Relaxed crystal structures

ZnHfO3 (P63mc), relaxed in r2SCAN:
{"group": "P6_3mc", "cell": {"a": 3.43, "c": 11.521}, "sites": [["Zn", "2b", "1/3", "2/3", 0], ["Hf", "2a", 0, 0, 0.2341], ["O", "2a", 0, 0, 0.0444], ["O", "2b", "1/3", "2/3", 0.1887], ["O", "2b", "1/3", "2/3", 0.8285]]}

ZnHfO3 (Pc), relaxed in r2SCAN:
{"group": "Pc", "cell": {"a": 7.952, "b": 5.437, "c": 5.219, "beta": 92.54}, "sites": [["Hf", "2a", 0.164, 0.1994, 0.685], ["Hf", "2a", 0.4312, 0.3017, 0.2236], ["Zn", "2a", 0.7242, 0.175, 0.6095], ["Zn", "2a", 0.8924, 0.3162, 0.131], ["O", "2a", 0.0507, 0.1116, 0.3222], ["O", "2a", 0.2503, 0.515, 0.4426], ["O", "2a", 0.3394, 0.9801, 0.4659], ["O", "2a", 0.5334, 0.3873, 0.5974], ["O", "2a", 0.6787, 0.1558, 0.2154], ["O", "2a", 0.9214, 0.3461, 0.7564]]}

ZnHfO3 (Pc), relaxed in r2SCAN:
{"group": "Pc", "cell": {"a": 33.14, "b": 5.308, "c": 5.243, "beta": 94.63}, "sites": [["Hf", "2a", 0.0416, 0.2008, 0.685], ["Hf", "2a", 0.1083, 0.2931, 0.2386], ["Hf", "2a", 0.192, 0.2068, 0.6164], ["Hf", "2a", 0.2594, 0.2931, 0.1645], ["Hf", "2a", 0.3431, 0.2071, 0.5418], ["Hf", "2a", 0.4106, 0.2933, 0.0899], ["Hf", "2a", 0.4942, 0.2072, 0.468], ["Hf", "2a", 0.5606, 0.2994, 1.022], ["Zn", "2a", 0.6307, 0.1753, 0.4251], ["Zn", "2a", 0.6747, 0.3234, 0.9562], ["Zn", "2a", 0.7284, 0.1731, 0.4808], ["Zn", "2a", 0.7769, 0.3264, 1.0085], ["Zn", "2a", 0.8288, 0.1736, 0.5355], ["Zn", "2a", 0.8775, 0.3259, 0.0591], ["Zn", "2a", 0.9307, 0.1779, 0.5902], ["Zn", "2a", 0.9771, 0.3136, 0.1123], ["O", "2a", 0.0158, 0.1183, 0.3151], ["O", "2a", 0.0657, 0.5155, 0.4498], ["O", "2a", 0.0842, 0.9882, 0.4785], ["O", "2a", 0.1383, 0.403, 0.5998], ["O", "2a", 0.1617, 0.0979, 0.2542], ["O", "2a", 0.2175, 0.5103, 0.3746], ["O", "2a", 0.2336, 0.9899, 0.4066], ["O", "2a", 0.2897, 0.4047, 0.5244], ["O", "2a", 0.3125, 0.0949, 0.1818], ["O", "2a", 0.3686, 0.5098, 0.2994], ["O", "2a", 0.3848, 0.9894, 0.3316], ["O", "2a", 0.4405, 0.4019, 0.4518], ["O", "2a", 0.464, 0.096, 0.1071], ["O", "2a", 0.5176, 0.5083, 0.2245], ["O", "2a", 0.5367, 0.9824, 0.2591], ["O", "2a", 0.5849, 0.3841, 0.4005], ["O", "2a", 0.6228, 0.1644, 1.032], ["O", "2a", 0.6788, 0.33, 0.5841], ["O", "2a", 0.726, 0.1754, 0.1047], ["O", "2a", 0.7782, 0.3247, 0.6339], ["O", "2a", 0.8272, 0.1752, 0.1594], ["O", "2a", 0.8793, 0.3254, 0.6851], ["O", "2a", 0.9267, 0.1697, 0.2138], ["O", "2a", 0.982, 0.3391, 0.7397]]}

ZnHfO3 (P21), relaxed in r2SCAN:
{"group": "P2_1", "cell": {"a": 33.301, "b": 5.255, "c": 5.319, "beta": 94.68}, "sites": [["Hf", "2a", 0.0417, 0.457, 0.4377], ["Hf", "2a", 0.0417, 0.0431, 0.9374], ["Hf", "2a", 0.1089, 0.5431, 0.9855], ["Hf", "2a", 0.109, 0.9569, 0.4849], ["Hf", "2a", 0.1926, 0.458, 0.36], ["Hf", "2a", 0.192, 0.042, 0.8614], ["Hf", "2a", 0.2585, 0.5451, 0.914], ["Hf", "2a", 0.2588, 0.9522, 0.4189], ["Zn", "2a", 0.3241, 1.0307, 0.9858], ["Zn", "2a", 0.3281, 0.4369, 0.3325], ["Zn", "2a", 0.3742, 0.4311, 0.8475], ["Zn", "2a", 0.3719, 0.9336, 0.5137], ["Zn", "2a", 0.426, 0.922, 0.0442], ["Zn", "2a", 0.4262, 0.4231, 0.3785], ["Zn", "2a", 0.4745, 0.4229, 0.9052], ["Zn", "2a", 0.474, 0.9252, 0.5665], ["O", "2a", 0.0108, 0.3363, 0.0873], ["O", "2a", 0.0107, 0.1639, 0.5874], ["O", "2a", 0.0674, 0.7589, 0.1929], ["O", "2a", 0.0673, 0.7413, 0.6926], ["O", "2a", 0.0834, 0.2409, 0.2295], ["O", "2a", 0.0834, 0.2594, 0.7295], ["O", "2a", 0.1397, 0.6604, 0.3385], ["O", "2a", 0.1393, 0.8403, 0.8383], ["O", "2a", 0.1618, 0.339, 0.0091], ["O", "2a", 0.1619, 0.1622, 0.5086], ["O", "2a", 0.2158, 0.7582, 0.115], ["O", "2a", 0.2162, 0.742, 0.6182], ["O", "2a", 0.2346, 0.2305, 0.1518], ["O", "2a", 0.2349, 0.2639, 0.6535], ["O", "2a", 0.281, 0.6272, 0.2948], ["O", "2a", 0.2853, 0.8586, 0.7801], ["O", "2a", 0.3182, 0.4081, 0.9351], ["O", "2a", 0.3201, 0.0695, 0.3576], ["O", "2a", 0.3776, 0.0472, 0.8631], ["O", "2a", 0.3766, 0.5604, 0.5026], ["O", "2a", 0.4241, 0.5475, 0.0297], ["O", "2a", 0.4237, 0.0503, 0.3898], ["O", "2a", 0.4757, 0.0489, 0.9155], ["O", "2a", 0.4756, 0.5504, 0.5585]]}

ZnHfO3 (Pca21), relaxed in r2SCAN:
{"group": "Pca2_1", "cell": {"a": 5.403, "b": 7.98, "c": 5.161}, "sites": [["Hf", "4a", 0.9522, 0.8625, 0.674], ["Zn", "4a", 0.0621, 0.5876, 0.1439], ["O", "4a", 0.8628, 0.751, 0.319], ["O", "4a", 0.254, 0.9573, 0.4363], ["O", "4a", 0.0973, 0.6224, 0.765]]}

ZnHfO3 (Imma), relaxed in r2SCAN:
{"group": "Imma", "cell": {"a": 6.295, "b": 18.183, "c": 8.696}, "sites": [["Zn", "8h", 0, 0.0908, 0.1115], ["Zn", "4e", 0, 0.25, 0.8757], ["Zn", "4c", 0.25, 0.25, 0.25], ["Hf", "8h", 0, 0.161, 0.4895], ["Hf", "8g", 0.25, 0.07, 0.75], ["O", "8h", 0, 0.9991, 0.2333], ["O", "8h", 0, 0.1731, 0.257], ["O", "8h", 0, 0.1545, 0.7389], ["O", "16j", 0.2548, 0.0904, 0.983], ["O", "8i", 0.2764, 0.25, -0.0052]]}

ZnHfO3 (P21), relaxed in r2SCAN:
{"group": "P2_1", "cell": {"a": 27.484, "b": 5.173, "c": 6.599, "beta": 93.17}, "sites": [["Hf", "2a", 0.2603, 0.022, 0.3982], ["Hf", "2a", 0.2484, 0.9643, 0.9012], ["Hf", "2a", 0.1961, 0.4587, 0.6387], ["Hf", "2a", 0.173, 0.5384, 0.1492], ["Hf", "2a", 0.1204, 0.042, 0.8776], ["Hf", "2a", 0.1006, 0.9581, 0.3945], ["Hf", "2a", 0.0467, 0.4567, 0.1218], ["Hf", "2a", 0.0266, 0.5414, 0.6356], ["Zn", "2a", 0.3422, 0.5237, 0.4887], ["Zn", "2a", 0.3266, 0.4611, 0.992], ["Zn", "2a", 0.3602, 1.009, 0.1896], ["Zn", "2a", 0.3625, 0.9927, 0.7233], ["Zn", "2a", 0.4362, 0.5136, 0.2412], ["Zn", "2a", 0.434, 0.5016, 0.7442], ["Zn", "2a", 0.4633, 1.0092, 0.4848], ["Zn", "2a", 0.4644, 1.0063, 0.9882], ["O", "2a", 0.2852, 0.2017, 0.125], ["O", "2a", 0.2619, 0.2372, 0.6791], ["O", "2a", 0.2492, 0.7518, 0.6259], ["O", "2a", 0.2355, 0.772, 0.1804], ["O", "2a", 0.2092, 0.299, 0.3541], ["O", "2a", 0.19, 0.2489, 0.9298], ["O", "2a", 0.1789, 0.7445, 0.8657], ["O", "2a", 0.1564, 0.6945, 0.4296], ["O", "2a", 0.1397, 0.1858, 0.5993], ["O", "2a", 0.1148, 0.2447, 0.1705], ["O", "2a", 0.1055, 0.7535, 0.1017], ["O", "2a", 0.08, 0.8172, 0.6761], ["O", "2a", 0.0673, 0.32, 0.8391], ["O", "2a", 0.0413, 0.2547, 0.4146], ["O", "2a", 0.0324, 0.7446, 0.3436], ["O", "2a", 0.0057, 0.6771, 0.9189], ["O", "2a", 0.3333, 0.8951, 0.4494], ["O", "2a", 0.3251, 0.8319, 0.9376], ["O", "2a", 0.3696, 0.394, 0.2459], ["O", "2a", 0.3653, 0.3735, 0.7427], ["O", "2a", 0.4301, 0.8955, 0.2259], ["O", "2a", 0.4315, 0.8849, 0.7305], ["O", "2a", 0.4679, 0.3916, 0.5018], ["O", "2a", 0.4675, 0.3886, 0.9985]]}

MgHfO3 (Pc), relaxed in r2SCAN:
{"group": "Pc", "cell": {"a": 33.121, "b": 5.329, "c": 5.204, "beta": 94.1}, "sites": [["Hf", "2a", 0.0416, 0.1997, 0.682], ["Hf", "2a", 0.1083, 0.2928, 0.2328], ["Hf", "2a", 0.1919, 0.2069, 0.6073], ["Hf", "2a", 0.2593, 0.2928, 0.152], ["Hf", "2a", 0.343, 0.2071, 0.5258], ["Hf", "2a", 0.4104, 0.2929, 0.0703], ["Hf", "2a", 0.4942, 0.2087, 0.4411], ["Hf", "2a", 0.5616, 0.2989, 0.9643], ["Mg", "2a", 0.6254, 0.1856, 0.4562], ["Mg", "2a", 0.6732, 0.3239, 0.9726], ["Mg", "2a", 0.726, 0.1736, 0.4938], ["Mg", "2a", 0.7758, 0.3269, 0.0171], ["Mg", "2a", 0.8273, 0.173, 0.5405], ["Mg", "2a", 0.8771, 0.3266, 0.0624], ["Mg", "2a", 0.9298, 0.1755, 0.5887], ["Mg", "2a", 0.9777, 0.3159, 0.1152], ["O", "2a", 0.016, 0.1174, 0.3133], ["O", "2a", 0.0656, 0.5165, 0.4478], ["O", "2a", 0.0847, 0.9879, 0.4727], ["O", "2a", 0.1381, 0.3995, 0.5966], ["O", "2a", 0.1621, 0.1021, 0.2421], ["O", "2a", 0.2175, 0.5109, 0.3653], ["O", "2a", 0.2337, 0.9897, 0.3944], ["O", "2a", 0.2895, 0.4011, 0.5148], ["O", "2a", 0.3128, 0.099, 0.163], ["O", "2a", 0.3687, 0.5101, 0.2831], ["O", "2a", 0.3847, 0.9894, 0.3127], ["O", "2a", 0.4406, 0.4014, 0.4325], ["O", "2a", 0.4639, 0.0962, 0.0839], ["O", "2a", 0.518, 0.5023, 0.2083], ["O", "2a", 0.5377, 0.0104, 0.22], ["O", "2a", 0.5877, 0.3856, 0.6239], ["O", "2a", 0.6212, 0.1581, 0.0755], ["O", "2a", 0.6762, 0.3288, 0.5931], ["O", "2a", 0.7247, 0.174, 0.1124], ["O", "2a", 0.7766, 0.3254, 0.6365], ["O", "2a", 0.8266, 0.1747, 0.1591], ["O", "2a", 0.8784, 0.3258, 0.682], ["O", "2a", 0.927, 0.1718, 0.2066], ["O", "2a", 0.9819, 0.3399, 0.7378]]}

ZnHfO3 (Pca21), relaxed in r2SCAN:
{"group": "Pca2_1", "cell": {"a": 5.315, "b": 32.981, "c": 5.185}, "sites": [["Zn", "4a", 0.0645, 0.1755, -0.0006], ["Zn", "4a", 0.072, 0.8712, 0.003], ["Zn", "4a", 0.0757, 0.0752, 0], ["Zn", "4a", 0.0759, 0.9739, 0.0019], ["Hf", "4a", 0.0384, 0.4596, 0.9041], ["Hf", "4a", 0.0423, 0.3076, 0.0557], ["Hf", "4a", 0.0418, 0.6086, 0.8917], ["Hf", "4a", 0.0484, 0.7595, 0.0364], ["O", "4a", 0.0742, 0.9753, 0.6228], ["O", "4a", 0.0746, 0.0771, 0.6211], ["O", "4a", 0.0793, 0.875, 0.6249], ["O", "4a", 0.0876, 0.1807, 0.6209], ["O", "4a", 0.1281, 0.4881, 0.276], ["O", "4a", 0.1298, 0.7849, 0.6761], ["O", "4a", 0.1457, 0.6384, 0.5376], ["O", "4a", 0.1478, 0.3374, 0.4083], ["O", "4a", 0.2326, 0.4178, 0.6466], ["O", "4a", 0.2344, 0.265, 0.7901], ["O", "4a", 0.2384, 0.7166, 0.3065], ["O", "4a", 0.2437, 0.567, 0.1543]]}
